Relaxed structures: amorphous SiO2/HfO2 with an oxide layer of 50% La and 50% Yb

Each slab has the added oxide between SiO2 below and HfO2 above. Learned potentials melted, quenched and relaxed it. DFT then relaxed only its middle, for up to 12 steps.

A slab (Hf24La4O108Si24Yb4), relaxed in r2SCAN:
164
Lattice="10.5 0 0 0 10.5 0 0 0 29" pbc="T T F"
O 5.556 5.339 5.16
O 2.915 6.08 5.186
O 3.831 10.454 5.199
O 4.749 7.971 5.28
O 6.627 9.704 5.303
O 1.243 9.675 5.434
O 7.293 3.114 5.712
Si 4.431 6.442 5.665
O 9.223 9.119 5.702
Si 5.069 9.499 5.739
O 1.045 4.351 5.82
O 0.517 7.113 5.819
Si 2.395 0.167 5.997
O 1.891 1.73 6.052
O 9.864 2.401 6.123
Si 1.555 5.878 6.076
Si 6.113 4.17 6.158
Si 0.204 8.68 6.21
Si 7.862 9.688 6.38
Si 0.844 2.901 6.556
O 4.822 3.277 6.63
Si 8.362 2.306 6.689
O 8.015 0.734 6.868
O 4.457 6.346 7.279
O 5.171 9.845 7.338
O 6.718 4.893 7.497
O 2.683 10.059 7.484
O 7.599 8.615 7.595
O 1.917 5.953 7.657
O 0.293 8.938 7.817
Si 4.509 2.993 8.21
O 8.348 3.036 8.16
O 0.941 3.118 8.17
Si 3.371 5.82 8.342
Si 4.021 10.445 8.319
O 3.85 1.557 8.409
Si 7.117 3.914 8.74
O 3.652 4.265 8.759
O 5.867 2.934 9.035
Si 7.695 8.453 9.205
Si 0.182 9.227 9.413
Si 1.508 3.794 9.521
O 7.606 6.891 9.473
O 3.513 6.831 9.556
O 3.72 9.533 9.673
O 9.148 8.941 9.779
O 0.933 5.18 9.884
O 1.289 8.168 10.039
O 6.535 9.309 9.959
O 7.604 4.491 10.127
O 0.535 0.113 10.218
Si 2.944 8.189 10.216
O 2.259 3.011 10.682
Si 7.614 5.967 10.835
O 5.846 0.945 11.348
Si 6.199 9.846 11.464
O 6.27 6.27 11.609
O 8.968 6.175 11.655
Yb 0.475 6.253 11.696
O 3.046 7.764 11.771
Si 0.647 0.353 11.874
O 0.678 1.916 12.214
Si 1.781 3.098 12.329
O 5.775 3.479 12.396
O 5.151 9.1 12.384
O 7.538 9.712 12.358
O 1.918 9.985 12.369
Si 6.279 1.981 12.526
O 1.199 4.548 12.642
O 9.871 10.321 12.677
O 7.923 1.805 12.775
Yb 5.046 7.003 13.014
Si 2.284 8.56 13.066
Si 8.42 0.264 13.18
O 2.917 2.639 13.391
O 1.073 7.532 13.374
O 3.842 5.378 13.649
O 5.686 1.583 14.035
Hf 4.617 3.671 14.101
O 3.401 8.499 14.19
O 6.343 7.151 14.708
O 8.095 0.23 14.765
La 5.317 9.574 14.971
O 0.897 0.457 15.051
La 2.091 5.869 15.173
Yb 7.473 2.444 15.349
O 8.691 4.296 15.277
O 0.933 3.796 15.44
O 6.107 4.14 15.456
Yb 2.169 1.937 15.611
Hf 7.511 5.912 15.802
O 3.675 3.586 15.923
O 3.949 0.463 16.146
O 8.814 7.505 16.167
O 3.707 6.933 16.281
La 9.878 10.335 16.39
Hf 10.073 3.814 16.816
O 8.909 2.153 16.86
O 6.12 1.997 17.233
O 0.965 2.103 17.462
Hf 4.995 3.802 17.491
O 8.718 5.341 17.509
O 0.793 5.623 17.501
O 6.196 5.709 17.475
O 0.608 8.664 17.564
O 5.554 8.996 17.61
Hf 9.811 7.096 17.839
Hf 4.686 0.575 17.983
Hf 4.594 7.067 17.958
O 3.75 2.353 18.425
O 3.704 5.139 18.398
O 8.352 10.057 18.39
O 2.99 10.466 18.854
La 7.889 1.854 19.088
O 3.002 7.506 19.077
Hf 1.89 1.868 19.17
Hf 1.942 5.59 19.209
O 8.322 7.298 19.156
Hf 7.001 8.921 19.189
Hf 1.656 9.013 19.22
Hf 7.464 5.324 19.255
O 6.027 3.854 19.424
O 8.769 3.876 19.471
O 1.184 3.75 19.639
O 5.93 0.194 19.653
O 0.617 0.283 19.709
O 0.563 7.166 19.701
O 5.836 7.199 19.702
O 1.858 1.988 21.321
O 7.108 1.988 21.319
O 1.859 5.489 21.323
O 7.109 5.49 21.321
O 1.862 8.983 21.326
O 7.109 8.986 21.322
O 4.581 1.996 21.515
O 9.83 1.987 21.513
O 4.58 5.499 21.517
O 9.832 5.491 21.517
O 4.581 8.994 21.516
O 9.833 8.988 21.516
Hf 0.447 0.239 21.804
Hf 5.696 0.244 21.802
Hf 0.446 3.74 21.803
Hf 5.696 3.747 21.803
Hf 0.45 7.24 21.808
Hf 5.699 7.245 21.805
Hf 3.111 1.994 22.905
Hf 8.359 1.987 22.903
Hf 3.111 5.495 22.909
Hf 8.361 5.489 22.906
Hf 3.114 8.992 22.91
Hf 8.362 8.988 22.906
O 1.815 0.244 23.278
O 4.257 0.246 23.327
O 7.064 0.242 23.277
O 9.506 0.238 23.328
O 1.815 3.745 23.279
O 4.257 3.746 23.329
O 7.065 3.743 23.277
O 9.506 3.737 23.327
O 1.819 7.239 23.284
O 4.263 7.247 23.336
O 7.069 7.24 23.279
O 9.511 7.24 23.334

A slab (Hf24La4O108Si24Yb4), relaxed in r2SCAN:
164
Lattice="10.5 0 0 0 10.5 0 0 0 29" pbc="T T F"
O 7.792 6.409 5.279
O 9.318 0.576 5.392
O 6.5 4.325 5.432
O 5.131 6.697 5.387
O 0.735 9.336 5.416
O 4.4 3.028 5.469
O 9.634 3.344 5.563
O 7.236 1.981 5.718
O 1.735 3.892 5.654
O 2.828 7.731 5.676
O 10.344 5.91 5.77
Si 6.416 5.857 5.853
Si 5.953 2.95 6.034
O 9.013 8.357 6.032
Si 8.843 1.992 6.053
Si 9.833 9.723 6.129
Si 0.259 4.372 6.173
Si 9.035 6.769 6.234
Si 2.049 9.017 6.274
Si 3.193 3.701 6.382
O 2.794 10.474 6.381
Si 3.943 6.858 6.489
O 3.531 5.275 6.863
O 3.059 2.506 7.504
O 6.294 5.914 7.483
O 9.304 1.963 7.622
O 5.747 2.725 7.623
Si 2.815 0.906 7.734
O 4.352 7.884 7.726
O 9.842 10.011 7.729
O 0.318 4.396 7.801
O 8.743 6.346 7.807
O 1.593 8.544 7.756
O 1.346 0.961 8.425
Si 10.226 0.905 8.456
O 3.918 0.04 8.619
Si 7.461 5.685 8.585
O 7.516 4.09 8.902
O 1.704 6.241 9.041
Si 4.106 8.906 9
Si 6.112 3.25 9.087
Si 1.468 7.824 9.198
Si 0.814 4.883 9.262
O 5.137 4.403 9.745
O 7.692 6.778 9.91
O 10.48 7.969 9.902
O 2.793 8.486 9.909
O 5.435 8.564 9.863
O 9.743 1.088 9.967
O 6.149 1.987 10.047
O 9.961 5.391 10.093
O 1.585 3.854 10.172
Si 9.469 6.861 10.575
Si 6.439 7.703 10.799
Si 5.295 4.824 11.334
O 5.731 6.388 11.429
Si 9.468 1.32 11.581
O 7.286 8.691 11.638
Si 6.348 2.054 11.693
La 2.526 2.469 11.826
O 7.856 1.518 11.897
O 6.323 3.724 11.964
O 3.845 4.716 12.029
O 10.302 2.649 12.093
O 9.383 6.831 12.147
O 10.004 10.427 12.249
O 5.085 1.337 12.383
La 0.042 4.844 13.149
O 2.236 6.504 13.354
Si 3.322 5.331 13.518
La 8.236 8.803 13.704
O 1.817 1.609 13.795
O 2.356 4.014 13.78
O 2.097 9.298 13.857
Yb 0.423 0.111 14.117
La 4.231 9.922 14.112
O 5.958 8.357 14.328
O 4.638 5.682 14.391
O 8.682 0.522 14.513
O 0.043 6.151 15.032
O 7.954 6.823 15.046
O 9.465 3.748 15.143
Yb 1.624 7.66 15.107
O 4.099 1.581 15.394
Hf 5.975 6.755 15.486
O 10.377 8.98 15.483
O 6.738 2.391 15.551
Yb 2.28 2.726 15.579
Hf 8.721 1.92 15.824
O 3.473 8.498 15.975
Si 5.532 1.528 16.149
Hf 9.074 5.49 16.148
O 0.202 1.15 16.218
O 2.744 4.758 16.295
O 5.915 10.451 16.293
O 6.983 5.135 16.483
O 8.435 0.419 17.341
O 5.737 7.65 17.328
Hf 10.315 9.863 17.312
O 5.317 2.22 17.635
O 1.304 8.052 17.566
O 8.387 2.998 17.742
O 2.241 2.848 17.759
Si 2.975 4.353 17.824
O 8.587 8.46 17.826
Hf 3.178 9.053 17.809
Hf 6.815 9.466 17.914
O 1.935 0.06 17.981
Hf 6.585 3.922 18.004
O 9.791 5.954 18.035
O 4.564 4.685 18.253
O 4.72 10.019 18.655
O 2.143 5.126 18.962
O 10.256 0.346 19.154
Hf 8.642 1.574 19.228
Hf 1.456 1.663 19.248
O 7.048 5.503 19.166
Yb 5.184 6.615 19.227
Hf 1.272 6.835 19.154
Hf 8.498 6.985 19.252
O 6.996 0.29 19.42
Hf 5.154 1.298 19.44
O 3.174 7.762 19.463
O 6.782 8.076 19.736
O 6.709 2.763 19.794
O 10.331 2.757 19.804
O 3.356 2.208 19.875
O 10.228 7.865 19.882
O 1.546 1.502 21.432
O 5.043 1.503 21.432
O 8.544 1.504 21.434
O 1.546 6.753 21.424
O 5.047 6.754 21.424
O 8.548 6.754 21.426
O 1.546 4.029 21.622
O 5.043 4.029 21.619
O 8.545 4.03 21.622
O 1.546 9.28 21.622
O 5.051 9.282 21.621
O 8.549 9.283 21.618
Hf 3.294 2.912 21.914
Hf 6.794 2.914 21.912
Hf 10.294 2.914 21.913
Hf 3.298 8.166 21.905
Hf 6.799 8.166 21.905
Hf 10.296 8.165 21.908
Hf 1.547 0.249 23.016
Hf 5.049 0.249 23.015
Hf 8.548 0.25 23.015
Hf 1.547 5.501 23.009
Hf 5.045 5.502 23.008
Hf 8.546 5.502 23.009
O 3.294 1.542 23.39
O 6.792 1.546 23.388
O 10.298 1.544 23.388
O 3.297 4.352 23.439
O 6.794 4.356 23.434
O 10.295 4.354 23.437
O 3.295 6.794 23.377
O 6.796 6.797 23.379
O 10.299 6.795 23.381
O 3.299 9.6 23.435
O 6.801 9.602 23.437
O 10.294 9.601 23.44

A slab (Hf24La4O108Si24Yb4), relaxed in r2SCAN:
164
Lattice="10.5 0 0 0 10.5 0 0 0 29" pbc="T T F"
O 3.676 7.601 5.071
O 3.082 10.198 5.204
O 5.307 5.463 5.286
O 2.122 2.226 5.367
O 2.661 4.949 5.361
O 0.123 4.007 5.562
O 5.762 9.239 5.577
Si 3.829 6.07 5.668
Si 4.127 9.036 5.75
O 0.396 0.261 5.795
O 7.866 4.524 5.819
O 7.292 7.121 5.811
Si 1.979 0.696 5.943
O 8.884 2.026 5.92
Si 1.704 3.715 5.924
O 8.358 9.813 5.874
Si 9.169 3.607 6.244
Si 6.698 5.622 6.166
Si 7.172 8.71 6.243
Si 9.377 0.523 6.372
O 3.804 6.419 7.25
O 4.008 9.13 7.366
O 2.336 0.606 7.538
O 1.901 3.538 7.526
O 6.119 5.39 7.718
O 9.402 3.874 7.83
O 7.287 8.563 7.877
O 9.405 0.626 7.999
O 8.967 6.445 8.113
Si 4.685 5.792 8.441
Si 3.455 10.267 8.362
Si 9.754 5.168 8.734
O 0.86 5.498 8.787
Si 8.414 7.812 8.788
O 4.608 0.813 8.884
Si 2.054 4.316 8.901
O 9.78 8.775 8.869
O 3.635 4.652 9.001
Si 9.744 10.345 9.361
O 2.677 9.699 9.627
O 0.403 0.86 9.846
O 4.866 6.634 9.843
O 1.749 3.225 10.062
O 9.322 4.795 10.238
O 7.864 7.791 10.313
O 6.401 10.021 10.3
Si 5.269 0.641 10.396
O 8.83 10.254 10.699
Si 1.006 1.991 10.803
O 5.669 2.061 11.005
Si 7.593 9.249 11.073
O 5.922 4.723 11.161
Si 2.7 10.146 11.175
Si 4.813 5.95 11.372
O 4.278 10.408 11.527
O 2.039 1.063 11.644
Si 9.27 3.971 11.64
O 7.928 3.088 11.658
O 10.483 2.83 11.759
Si 6.331 3.31 11.81
O 2.065 8.838 11.811
O 3.477 5.242 11.969
O 5.302 6.854 12.648
O 7.406 8.934 12.619
O 9.519 5.002 12.836
Si 1.432 8.483 13.247
La 1.574 4.664 13.281
O 5.98 3.348 13.399
O 0.926 6.963 13.353
La 9.041 7.354 13.614
O 0.116 9.355 13.566
O 2.673 2.812 13.921
La 5.24 9.281 14.056
Yb 4.978 5.224 14.184
O 2.668 8.856 14.271
O 6.792 0.184 14.876
O 4.353 0.954 14.873
O 3.033 5.742 14.887
Yb 6.422 2.208 15.227
Si 3.459 2.266 15.185
O 6.552 5.986 15.281
La 0.873 0.108 15.501
O 9.35 0.727 15.521
O 9.247 5.854 15.603
O 8.027 8.368 15.62
O 4.617 3.322 15.798
O 0.386 3.652 15.75
Hf 2.661 7.41 15.816
O 8.134 3.427 16.073
Si 9.479 4.339 16.077
O 4.506 8.128 16.086
O 0.872 8.278 16.139
Hf 7.969 10.233 16.432
O 2.442 2.045 16.476
Hf 7.682 6.786 16.673
O 7.025 1.397 17.347
Hf 1.042 3.166 17.805
O 9.639 4.417 17.781
O 2.714 7.071 17.818
O 6.237 9.468 17.82
O 9.587 9.841 17.806
O 2.553 4.474 17.881
O 2.785 9.595 17.908
Yb 4.172 3.051 18.025
O 6.179 3.952 18.134
O 6.26 6.794 18.086
O 9.183 6.985 18.227
Hf 4.595 8.238 18.172
Yb 0.646 8.321 18.234
Hf 7.985 2.978 18.254
O 9.91 1.995 18.367
O 2.112 1.974 18.957
O 4.628 1.345 19.133
Hf 6.299 0.25 19.373
Hf 2.633 5.744 19.443
Hf 2.866 0.265 19.465
Hf 9.525 0.364 19.523
Hf 5.968 5.415 19.501
Hf 9.801 5.622 19.516
O 7.797 1.654 19.747
O 0.919 6.82 19.734
O 4.385 6.779 19.66
O 0.85 4.27 19.828
O 4.306 4.279 19.928
O 7.964 4.564 19.883
O 4.555 9.463 19.927
O 0.872 9.851 19.898
O 7.967 9.611 20.003
O 2.674 0.252 21.588
O 6.174 0.255 21.583
O 9.665 0.254 21.585
O 2.676 5.504 21.593
O 6.178 5.506 21.595
O 9.667 5.505 21.596
O 2.679 2.975 21.781
O 6.175 2.978 21.787
O 9.674 2.978 21.784
O 2.677 8.225 21.784
O 6.18 8.224 21.787
O 9.676 8.224 21.784
Hf 0.927 4.091 22.073
Hf 4.427 4.091 22.075
Hf 7.925 4.095 22.078
Hf 0.926 9.339 22.07
Hf 4.429 9.338 22.068
Hf 7.926 9.34 22.068
Hf 2.676 1.502 23.171
Hf 6.175 1.5 23.171
Hf 9.673 1.504 23.17
Hf 2.678 6.754 23.176
Hf 6.178 6.753 23.181
Hf 9.676 6.755 23.18
O 0.919 0.207 23.541
O 4.428 0.204 23.541
O 7.921 0.207 23.542
O 0.928 5.457 23.548
O 0.927 2.648 23.594
O 4.424 2.647 23.601
O 7.924 2.649 23.601
O 4.427 5.457 23.55
O 7.924 5.458 23.558
O 0.927 7.9 23.599
O 4.427 7.899 23.599
O 7.929 7.902 23.603

A slab (Hf24La4O108Si24Yb4), relaxed in r2SCAN:
164
Lattice="10.5 0 0 0 10.5 0 0 0 29" pbc="T T F"
O 2.317 4.683 5.016
O 4.77 3.497 5.209
O 10.159 4.002 5.178
O 4.715 6.122 5.286
O 7.372 3.883 5.568
Si 3.841 4.795 5.608
O 1.594 2.268 5.789
Si 1.159 3.825 5.804
O 6.919 7.622 5.82
O 6.469 1.469 6.041
Si 6.066 3.047 6.092
Si 8.874 3.632 6.129
O 2.811 0.039 6.162
O 8.157 9.908 6.162
Si 5.41 7.195 6.296
O 8.982 2.022 6.423
O 4.389 8.449 6.364
O 9.612 7.793 6.576
Si 7.846 0.887 6.719
Si 8.081 8.376 6.704
Si 2.26 1.358 6.938
Si 3.17 9.232 7.055
O 3.602 4.779 7.207
O 1.856 8.238 7.222
O 1.033 4.197 7.391
O 8.996 4.578 7.452
O 5.712 3.369 7.664
Si 0.318 7.854 7.697
O 3.384 2.216 7.75
O 5.585 6.609 7.811
O 1.217 0.791 8.041
Si 4.162 3.597 8.149
O 7.768 0.681 8.304
Si 10.361 4.846 8.305
O 7.567 8.204 8.263
O 3.718 9.927 8.431
O 0.245 6.421 8.471
O 10.392 9.069 8.673
Si 6.357 7.433 9.001
Si 0.512 10.481 9.241
O 5.593 0.862 9.638
O 10.221 3.958 9.633
O 4.012 3.835 9.723
O 5.538 8.63 9.738
Si 4.689 10.015 9.693
Si 7.247 0.998 9.824
O 10.044 1.152 9.792
O 7.95 2.495 10.221
O 6.696 6.402 10.196
Si 9.605 2.619 10.319
O 1.457 10.026 10.453
O 7.555 0.122 11.114
O 3.924 9.943 11.136
Si 4.185 4.381 11.223
O 4.198 6.028 11.164
Si 5.824 6.113 11.549
O 5.797 4.429 11.839
Si 2.382 9.981 11.776
O 10.093 2.769 11.85
O 3.459 3.527 12.36
O 2.164 8.619 12.627
O 2.293 0.773 12.681
O 6.219 7.04 12.755
La 5.913 9.608 12.863
La 8.155 1.848 13.051
Yb 1.339 2.515 13.092
O 5.822 1.55 13.168
O 10.262 8.635 13.697
O 8.037 10.143 13.706
Hf 5.213 3.311 13.819
Si 1.293 8.141 13.939
O 1.252 6.497 13.957
O 10.34 1.53 14.274
O 7.121 3.665 14.38
Si 8.916 9.045 14.519
O 1.887 3.939 14.624
O 5.077 8.716 14.714
O 4.617 5.161 14.806
O 7.993 7.846 14.947
Si 0.989 5.274 14.988
Yb 6.145 6.847 15.021
O 9.941 4.844 15.099
O 1.909 8.721 15.316
O 4.28 2.62 15.438
Si 9.741 1.064 15.71
O 9.488 9.931 15.807
O 8.389 1.966 15.865
Hf 8.379 4.063 16.027
Hf 3.493 4.297 16.177
O 7.147 5.512 16.313
O 1.717 5.602 16.41
Yb 3.838 8.723 16.38
O 0.287 1.244 16.891
O 5.313 7.295 17.136
La 5.953 1.851 17.466
La 0.782 9.192 17.601
O 4.723 10.296 17.583
O 4.856 4.151 17.666
O 10.232 3.892 17.942
O 2.644 7.641 17.927
O 7.518 0.239 18.046
O 2.378 3.737 18.035
O 7.577 3.767 17.96
O 10.339 7.136 18.04
O 2.215 0.501 18.25
Hf 6.368 5.605 18.254
Yb 6.379 8.955 18.331
Hf 0.88 5.526 18.418
O 7.619 7.217 18.353
Hf 1.064 2.189 18.477
O 4.628 2.017 19.405
O 9.884 9.307 19.412
Hf 3.608 0.161 19.608
O 9.964 1.922 19.61
Hf 3.718 3.823 19.622
Hf 8.767 3.767 19.647
O 4.735 5.721 19.587
Hf 8.592 0.371 19.717
Hf 3.509 7.392 19.689
Hf 9.037 7.422 19.665
O 4.777 8.944 19.746
O 9.951 5.514 19.9
O 2.199 5.59 19.999
O 7.493 2.116 20.149
O 7.375 5.316 20.057
O 2.21 2.267 20.156
O 2.261 9.081 20.15
O 7.507 9.093 20.181
O 3.378 0.326 21.747
O 3.372 7.335 21.75
O 8.629 0.319 21.756
O 3.376 3.828 21.752
O 8.627 3.825 21.755
O 8.624 7.324 21.754
O 0.852 0.327 21.942
O 6.104 0.326 21.948
O 0.851 3.828 21.944
O 6.103 3.826 21.949
O 0.847 7.328 21.943
O 6.099 7.326 21.946
Hf 1.969 2.077 22.233
Hf 7.219 2.075 22.241
Hf 1.965 5.58 22.234
Hf 7.215 5.578 22.24
Hf 1.968 9.078 22.232
Hf 7.217 9.076 22.239
Hf 4.631 0.325 23.333
Hf 9.886 0.323 23.335
Hf 4.631 3.825 23.336
Hf 9.883 3.825 23.336
Hf 4.628 7.327 23.334
Hf 9.881 7.326 23.336
O 3.34 2.078 23.704
O 8.592 2.078 23.711
O 3.336 5.582 23.705
O 8.59 5.578 23.709
O 3.339 9.082 23.705
O 8.59 9.075 23.712
O 0.532 2.075 23.756
O 5.78 2.075 23.762
O 0.53 5.577 23.759
O 5.777 5.577 23.762
O 0.532 9.076 23.759
O 5.779 9.074 23.761

A slab (Hf24La4O108Si24Yb4), relaxed in r2SCAN:
164
Lattice="10.5 0 0 0 10.5 0 0 0 30" pbc="T T F"
O 1.498 8.148 5.494
O 4.139 8.991 5.624
O 9.318 9.075 5.596
O 3.448 6.298 5.914
O 6.758 9.815 5.864
Si 2.994 7.885 6.097
Si 0.307 8.926 6.285
O 0.81 10.486 6.389
Si 8.231 9.89 6.522
Si 5.265 9.789 6.55
O 5.073 0.924 6.724
O 8.931 0.849 6.914
O 4.364 3.748 6.955
O 0.397 2.699 7.167
Si 3.603 5.219 7.175
Si 0.012 1.104 7.277
Si 4.455 2.186 7.562
O 2.082 4.79 7.606
O 2.825 8.132 7.705
O 10.45 8.149 7.704
O 2.952 1.601 7.76
O 5.263 8.869 7.928
O 8.076 9.159 7.955
Si 1.056 3.74 8.275
O 4.382 6.175 8.283
O 8.307 6.559 8.375
Si 9.045 8.014 8.533
Si 4.171 7.804 8.563
O 0.596 0.721 8.775
O 5.297 2.321 8.961
Si 2.056 1.378 9.093
O 6.665 4.502 9.076
O 10.365 4.466 9.082
O 1.778 2.922 9.51
Si 7.551 5.772 9.555
Si 5.814 3.451 10.014
O 3.889 8.131 10.106
O 9.295 8.349 10.099
O 2.846 0.516 10.176
O 6.507 6.813 10.258
Si 10.148 4.729 10.673
O 8.68 5.457 10.684
O 4.44 3.9 10.785
O 0.906 5.672 11.083
O 6.805 3.138 11.298
Si 3.787 8.192 11.716
Si 9.103 8.506 11.67
Si 2.654 0.518 11.8
O 10.04 3.554 11.752
Si 6.481 6.962 11.873
O 1.124 0.48 12.192
O 8.752 10.045 12.168
O 3.387 1.874 12.316
Si 3.887 3.41 12.263
O 2.755 7.093 12.261
O 7.838 7.711 12.323
O 5.248 7.874 12.317
O 3.432 9.667 12.315
Si 1.824 5.786 12.418
O 10.377 7.938 12.47
O 2.721 4.452 12.643
O 6.44 5.528 12.563
Yb 10.077 1.707 12.694
Si 6.631 3.92 12.778
O 5.15 3.456 13.298
O 0.84 5.929 13.713
O 7.845 3.712 13.784
Si 8.305 10.079 13.79
Si 10.378 7.609 14.08
O 8.598 1.105 14.166
O 0.478 2.721 14.302
Yb 9.737 4.464 14.363
O 6.884 9.709 14.411
O 9.398 9.077 14.525
O 9.337 6.569 14.862
O 1.098 8.102 15.026
O 5.119 7.569 15.416
La 4.053 9.47 15.632
La 7.206 7.68 15.701
O 1.953 0.615 15.831
O 4.851 1.238 16.045
Hf 0.967 2.27 16.182
La 7.389 1.12 16.382
Yb 0.467 9.746 16.403
O 10.245 4.161 16.477
O 9.865 1.135 16.603
O 2.919 3.24 16.762
La 0.833 6.509 16.794
Si 4.413 2.532 16.868
O 5.783 3.444 16.911
O 6.27 9.502 17.012
O 9.528 8.251 17.236
O 2.459 8.516 17.169
O 1.015 2.33 18.472
O 4.328 2.259 18.548
O 7.74 2.355 18.503
Yb 9.633 3.581 18.652
O 7.821 4.93 18.685
O 1.067 4.956 18.716
O 4.301 4.787 18.842
O 0.779 10.051 18.761
O 4.231 10.157 18.813
O 7.967 10.239 18.824
Hf 6.181 3.697 18.907
O 0.826 7.563 18.904
Hf 6.086 9.121 18.926
Hf 2.593 3.555 19.005
Hf 2.628 8.787 19.137
O 4.681 7.676 19.218
Hf 9.505 8.765 19.187
O 7.51 7.71 19.268
Hf 0.828 0.982 20.206
Hf 4.333 1.013 20.292
Hf 7.898 1.115 20.265
O 9.643 2.12 20.295
Hf 4.233 6.099 20.328
Hf 8.003 6.079 20.325
O 6.074 2.248 20.407
Hf 0.855 6.179 20.352
O 2.606 2.141 20.455
O 2.593 7.307 20.562
O 9.609 7.325 20.608
O 9.643 4.827 20.68
O 6.124 5.141 20.699
O 6.089 10.172 20.725
O 2.584 4.798 20.769
O 2.565 10.137 20.761
O 9.632 10.143 20.796
O 0.864 0.787 22.413
O 4.349 0.78 22.408
O 7.868 0.782 22.413
O 0.865 6.037 22.408
O 4.365 6.032 22.411
O 7.847 6.035 22.413
O 0.859 3.513 22.611
O 4.358 3.503 22.594
O 7.853 3.509 22.601
O 0.864 8.759 22.6
O 4.362 8.756 22.602
O 7.865 8.759 22.61
Hf 2.611 4.627 22.892
Hf 6.104 4.629 22.896
Hf 9.606 4.624 22.893
Hf 2.612 9.877 22.894
Hf 6.111 9.87 22.892
Hf 9.615 9.878 22.899
Hf 0.86 2.041 23.997
Hf 4.356 2.04 23.989
Hf 7.856 2.043 23.991
Hf 0.863 7.293 23.991
Hf 4.361 7.289 23.995
Hf 7.86 7.288 23.997
O 2.607 0.749 24.369
O 6.106 0.749 24.355
O 9.613 0.75 24.371
O 2.613 3.191 24.42
O 6.103 3.189 24.42
O 9.602 3.19 24.419
O 2.613 5.999 24.363
O 6.106 5.997 24.374
O 9.609 5.999 24.359
O 2.611 8.441 24.421
O 6.11 8.439 24.422
O 9.616 8.439 24.423

A slab (Hf24La4O108Si24Yb4), relaxed in r2SCAN:
164
Lattice="10.5 0 0 0 10.5 0 0 0 30" pbc="T T F"
O 9.98 6.447 5.489
O 8.835 9.25 5.51
O 1.002 4.284 5.835
O 8.344 1.584 5.916
Si 9.176 7.733 6.128
O 8.813 4.104 6.231
O 4.013 0.08 6.291
O 3.7 4.014 6.253
Si 10.143 5.045 6.329
O 7.734 7.048 6.32
O 5.351 8.254 6.283
Si 8.335 0.041 6.439
O 2.123 1.965 6.356
O 6.27 3.27 6.501
Si 2.203 3.553 6.661
O 1.362 9.98 6.715
Si 7.845 2.907 6.752
O 6.756 10.362 6.778
Si 2.582 0.539 6.943
O 5.545 5.747 6.871
Si 5.262 9.753 6.907
Si 6.294 7.138 7.001
Si 5.084 4.227 7.069
O 10.095 8.07 7.424
O 9.394 0.018 7.694
Si 0.196 9.522 7.78
O 10.331 5.324 7.932
O 1.98 3.914 8.249
O 7.871 2.614 8.367
O 2.798 0.661 8.542
O 6.611 7.559 8.548
O 4.989 9.603 8.494
O 4.756 4.007 8.638
Si 0.583 4.335 8.978
O 10.26 2.956 9.151
O 0.914 9.46 9.228
Si 6.037 8.824 9.476
Si 2.02 0.069 9.838
Si 8.613 2.783 9.752
Si 5.825 4.063 10.045
O 7.293 9.678 10
O 7.522 4.017 10.182
O 3.086 6.596 10.238
O 0.695 5.286 10.257
O 5.497 5.545 10.598
La 9.421 7.673 10.64
O 8.446 1.525 10.719
O 5.242 8.166 10.693
O 1.428 1.24 10.826
O 5.342 2.874 11.04
Si 4.532 6.771 10.99
O 2.991 9.998 11.035
Si 1.801 6.1 11.132
Si 8.005 0.023 11.335
O 9.375 9.66 11.449
O 1.021 7.345 11.757
Si 2.409 0.702 12.078
O 2.363 4.989 12.168
O 8.406 6.709 12.275
O 7.03 0.016 12.565
O 3.486 1.844 12.563
Si 4.915 2.664 12.612
O 4.219 6.74 12.599
O 4.661 4.184 13.167
Si 3.585 5.348 13.177
O 1.76 0.164 13.41
O 5.829 2.089 13.775
Si 8.603 6.645 13.862
La 1.56 8.139 14.147
O 10.123 6.258 14.312
O 2.961 5.652 14.614
O 8.234 8.132 14.564
Yb 6.294 0.168 14.683
O 7.528 5.764 14.724
O 1.25 3.492 14.965
O 4.006 10.391 15.034
Yb 2.538 1.527 15.066
O 0.101 9.273 15.171
O 8.335 0.129 15.425
Si 2.42 4.419 15.62
Si 9.07 9.211 15.553
O 3.642 3.391 15.813
Yb 9.999 4.629 15.823
O 8.559 3.161 15.889
La 6.274 3.624 15.886
O 5.829 8.592 16.039
O 2.516 7.898 16.244
Hf 7.227 7.107 16.377
O 6.037 1.326 16.578
Hf 4.022 9.174 16.602
O 1.613 5.307 16.724
O 1.808 0.933 16.842
O 5.895 5.78 16.963
O 8.737 8.544 16.991
O 8.9 5.968 17.064
La 8.846 1.442 17.445
Hf 2.026 6.796 18.102
O 4.198 10.379 18.152
O 6.958 2.975 18.31
O 0.275 3.063 18.265
O 3.715 7.981 18.431
O 0.499 8.176 18.413
Hf 5.605 1.31 18.647
Hf 1.724 1.603 18.65
O 3.745 2.426 18.638
O 7.187 7.574 18.622
Hf 9.293 6.982 18.706
O 7.396 0.177 18.791
O 3.299 5.428 18.948
Yb 5.253 6.541 18.853
O 10.473 0.49 19.009
O 0.528 5.833 19.174
O 8.691 5.292 19.783
O 2.217 0.123 20.014
Hf 3.866 3.845 20.018
Hf 7.262 3.89 20.045
Hf 0.021 4.068 19.966
Hf 7.087 9.171 20.006
Hf 0.509 9.392 20.026
Hf 3.792 9.353 20.014
O 5.603 5.021 20.146
O 5.46 10.46 20.284
O 1.896 3.075 20.42
O 9.073 8.379 20.37
O 5.558 2.587 20.501
O 8.981 2.801 20.515
O 5.439 7.98 20.523
O 2.083 8.085 20.522
O 0.251 3.981 22.134
O 3.75 3.98 22.137
O 7.255 3.984 22.14
O 0.256 9.23 22.146
O 3.765 9.233 22.145
O 7.261 9.235 22.149
O 0.256 1.456 22.328
O 3.756 1.457 22.335
O 7.257 1.461 22.341
O 0.256 6.709 22.332
O 3.756 6.71 22.332
O 7.256 6.711 22.339
Hf 2.005 2.575 22.619
Hf 5.505 2.575 22.625
Hf 9.008 2.576 22.622
Hf 2.007 7.826 22.627
Hf 5.508 7.827 22.631
Hf 9.008 7.829 22.632
Hf 0.254 5.239 23.717
Hf 3.752 5.24 23.718
Hf 7.255 5.241 23.723
Hf 0.258 10.494 23.724
Hf 3.757 10.492 23.726
Hf 7.258 10.493 23.73
O 2.004 1.143 24.15
O 2.003 3.95 24.087
O 5.503 3.95 24.093
O 9.005 3.951 24.091
O 2.005 6.39 24.148
O 2.01 9.201 24.096
O 5.508 9.203 24.101
O 9.008 9.202 24.104
O 5.504 1.143 24.155
O 9.011 1.144 24.152
O 5.502 6.389 24.154
O 9.007 6.391 24.152
